Relaxed structures: Pm-3m TbZn(100) on Fm-3m HfN(100)

4 cells of TbZn(100) on 5 of HfN(100), with [001] along [01-3]; the film is strained by +0.6% and +0.6% in the plane and −0.6% along its normal. The learned potential PET-MAD placed the film on the substrate, for up to three pairs of terminations. DFT then relaxed up to 6 Å on each side of the interface, with the rest of the substrate held and the rest of the film rigid, and the same atoms of each slab alone.

The interface (30 Hf, 30 N, 16 Tb and 16 Zn atoms), relaxed in r2SCAN+rVV10:
92
Lattice="3.192 6.3839 0 -6.3839 3.192 0 0 0 40.32" pbc="T T F"
N -6.377 3.192 7.017
N -3.185 3.192 7.017
N 0.007 3.192 7.017
N -3.185 6.384 7.017
N 0.007 6.384 7.017
Hf -1.591 1.596 7.219
Hf -4.783 4.788 7.219
Hf -1.591 4.788 7.219
Hf 1.601 4.788 7.219
Hf -1.591 7.98 7.219
N -1.592 1.595 9.357
Hf -6.382 3.191 9.378
Hf -3.19 3.191 9.378
Hf 0.002 3.191 9.378
N -4.784 4.787 9.357
N -1.592 4.787 9.357
N 1.6 4.787 9.357
Hf -3.19 6.383 9.378
Hf 0.002 6.383 9.378
N -1.592 7.979 9.357
N 0 0 11.63
Hf -1.596 1.596 11.63
N -3.192 3.192 11.63
N 0 3.192 11.63
Hf -4.788 4.788 11.63
Hf -1.596 4.788 11.63
Hf 1.596 4.788 11.63
N -3.192 6.384 11.63
N 0 6.384 11.63
Hf -1.596 7.98 11.63
N -1.596 1.596 13.834
Hf -6.379 3.193 13.901
Hf -3.195 3.191 13.901
Hf -0.001 3.196 13.901
N -4.785 4.788 13.877
N -1.596 4.791 13.877
N 1.597 4.785 13.877
Hf -3.192 6.384 13.908
Hf 0.002 6.38 13.901
N -1.598 7.979 13.877
Hf -1.595 1.596 16.104
N -6.374 3.193 16.179
N -3.2 3.191 16.18
N 0 3.201 16.18
Hf -4.787 4.8 16.166
Hf -1.607 4.788 16.166
Hf 1.608 4.787 16.166
N -3.191 6.384 16.215
N 0.001 6.375 16.179
Hf -1.596 7.968 16.166
N -1.595 1.595 18.295
Hf -6.366 3.199 18.393
Hf -3.207 3.185 18.395
Hf -0.006 3.208 18.395
N -1.614 4.747 18.422
N -4.828 4.807 18.422
N 1.616 4.829 18.421
Hf 0.008 6.367 18.394
N -1.554 7.961 18.421
Hf -3.191 6.384 18.483
Tb -1.741 4.383 21.025
Tb -5.197 4.936 21.025
Tb 1.746 5.201 21.021
Tb -1.186 7.833 21.021
Zn -1.592 1.609 22.747
Zn -3.193 6.383 22.945
Zn -4.753 3.195 23.249
Zn 0.02 4.769 23.249
Tb 0.783 2.46 24.732
Tb -2.446 3.959 24.732
Tb 2.487 5.619 24.72
Tb -0.749 7.102 24.721
Zn -1.578 1.593 26.535
Zn -4.77 3.189 26.535
Zn 0.018 4.785 26.535
Zn -3.174 6.381 26.535
Tb 0.816 2.391 28.298
Tb -2.376 3.987 28.298
Tb 2.412 5.583 28.298
Tb -0.78 7.179 28.298
Zn -1.575 1.595 30.051
Zn -4.768 3.191 30.051
Zn 0.021 4.787 30.051
Zn -3.171 6.383 30.051
Tb 0.814 2.386 31.837
Tb -2.378 3.982 31.837
Tb 2.41 5.578 31.837
Tb -0.782 7.174 31.837
Zn -1.577 1.588 33.422
Zn -4.769 3.184 33.422
Zn 0.019 4.78 33.422
Zn -3.173 6.376 33.422

The strained slab of Pm-3m TbZn(100) alone (16 Tb and 16 Zn atoms), relaxed in r2SCAN+rVV10:
32
Lattice="3.192 6.3839 0 -6.3839 3.192 0 0 0 25.6" pbc="T T F"
Tb 0.824 2.393 6.718
Tb -2.368 3.99 6.717
Tb 2.42 5.585 6.717
Tb -0.771 7.183 6.717
Zn -1.569 1.596 8.317
Zn -4.761 3.192 8.318
Zn 0.026 4.789 8.316
Zn -3.165 6.384 8.316
Tb 0.825 2.393 10.181
Tb -2.367 3.988 10.18
Tb 2.422 5.585 10.18
Tb -0.77 7.18 10.18
Zn -1.568 1.595 11.967
Zn -4.76 3.191 11.967
Zn 0.028 4.787 11.967
Zn -3.164 6.383 11.967
Tb 0.826 2.393 13.73
Tb -2.366 3.989 13.73
Tb 2.422 5.585 13.73
Tb -0.77 7.181 13.73
Zn -1.565 1.597 15.483
Zn -4.757 3.193 15.483
Zn 0.031 4.789 15.483
Zn -3.161 6.385 15.483
Tb 0.824 2.387 17.269
Tb -2.368 3.983 17.269
Tb 2.42 5.579 17.269
Tb -0.772 7.175 17.269
Zn -1.567 1.589 18.854
Zn -4.758 3.185 18.854
Zn 0.03 4.781 18.854
Zn -3.163 6.377 18.854

The interface (30 Hf, 30 N, 16 Tb and 16 Zn atoms), relaxed in r2SCAN+rVV10:
92
Lattice="3.192 6.3839 0 -6.3839 3.192 0 0 0 40.32" pbc="T T F"
N -6.377 3.192 7.336
N -3.185 3.192 7.336
N 0.007 3.192 7.336
N -3.185 6.384 7.336
N 0.007 6.384 7.336
Hf -1.591 1.596 7.537
Hf -4.783 4.788 7.537
Hf -1.591 4.788 7.537
Hf 1.601 4.788 7.537
Hf -1.591 7.98 7.537
N -1.592 1.595 9.675
Hf -6.382 3.191 9.697
Hf -3.19 3.191 9.697
Hf 0.002 3.191 9.697
N -4.784 4.787 9.675
N -1.592 4.787 9.675
N 1.6 4.787 9.675
Hf -3.19 6.383 9.697
Hf 0.002 6.383 9.697
N -1.592 7.979 9.675
N 0 0 11.948
Hf -1.596 1.596 11.948
N -3.192 3.192 11.948
N 0 3.192 11.948
Hf -4.788 4.788 11.948
Hf -1.596 4.788 11.948
Hf 1.596 4.788 11.948
N -3.192 6.384 11.948
N 0 6.384 11.948
Hf -1.596 7.98 11.948
N -1.602 1.595 14.203
Hf -3.197 3.195 14.228
Hf 0 3.187 14.226
N -4.79 4.784 14.19
N -1.597 4.787 14.188
N 1.595 4.791 14.177
Hf -3.197 6.386 14.223
Hf -0.002 6.382 14.23
Hf 3.19 6.384 14.226
N -1.598 7.98 14.187
Hf -1.589 1.596 16.496
N -0.009 3.191 16.529
Hf -4.793 4.791 16.476
Hf -1.616 4.784 16.473
Hf 1.594 4.777 16.453
N 0 6.383 16.537
N 3.185 6.384 16.543
Hf -1.607 7.977 16.469
N -3.196 3.178 16.55
N -3.201 6.384 16.554
N -4.779 4.787 18.645
N -1.64 4.798 18.61
N 1.585 4.773 18.641
N -1.603 7.963 18.644
N -1.585 1.599 18.746
Hf -0.011 3.21 18.823
Hf 0.045 6.341 18.79
Hf -0.014 0.013 18.872
Hf -3.229 3.161 18.855
Hf -3.214 6.43 18.883
Zn -1.788 4.698 20.737
Zn -4.926 5.106 20.9
Zn -1.156 7.582 20.854
Tb -1.421 1.777 21.549
Zn -3.147 8.96 21.501
Tb 0.645 4.735 22.261
Tb -3.984 3.266 22.846
Tb -2.672 6.384 22.855
Zn 2.835 5.948 24.085
Zn 1.051 2.4 24.204
Zn 0.007 7.09 24.222
Zn -1.483 3.88 24.254
Tb -1.003 1.619 26.115
Tb -4.195 3.215 26.115
Tb 0.593 4.811 26.115
Tb -2.599 6.407 26.115
Zn -1.801 4.013 27.878
Zn -4.993 5.609 27.878
Zn -0.205 7.205 27.878
Zn -3.397 8.801 27.878
Tb -1.003 1.617 29.633
Tb -4.195 3.213 29.633
Tb 0.593 4.809 29.633
Tb -2.599 6.405 29.633
Zn -1.801 4.012 31.468
Zn -4.993 5.608 31.468
Zn -0.205 7.204 31.468
Zn -3.397 8.8 31.468
Tb -1.006 1.612 33.089
Tb -4.198 3.208 33.089
Tb 0.59 4.804 33.089
Tb -2.602 6.4 33.089

The strained slab of Pm-3m TbZn(100) alone (16 Tb and 16 Zn atoms), relaxed in r2SCAN+rVV10:
32
Lattice="3.192 6.3839 0 -6.3839 3.192 0 0 0 25.6" pbc="T T F"
Zn -2.04 4.449 6.623
Zn -4.551 5.705 6.623
Zn -0.722 7.084 6.623
Zn -3.234 8.339 6.623
Tb -1.041 1.607 7.998
Tb 0.555 4.799 8.224
Tb -4.233 3.203 8.291
Tb -2.636 6.395 8.571
Zn 1.151 2.376 10.077
Zn -1.741 3.821 10.077
Zn 2.851 5.775 10.077
Zn -0.041 7.222 10.077
Tb -1.041 1.606 11.884
Tb -4.233 3.202 11.884
Tb 0.555 4.798 11.884
Tb -2.637 6.394 11.884
Zn -1.839 4 13.647
Zn -5.031 5.596 13.647
Zn -0.243 7.192 13.647
Zn -3.435 8.788 13.647
Tb -1.041 1.605 15.402
Tb -4.233 3.201 15.402
Tb 0.555 4.797 15.402
Tb -2.637 6.393 15.402
Zn -1.839 3.999 17.238
Zn -5.032 5.595 17.238
Zn -0.243 7.191 17.238
Zn -3.435 8.787 17.238
Tb -1.044 1.599 18.859
Tb -4.236 3.195 18.859
Tb 0.552 4.791 18.859
Tb -2.64 6.387 18.859
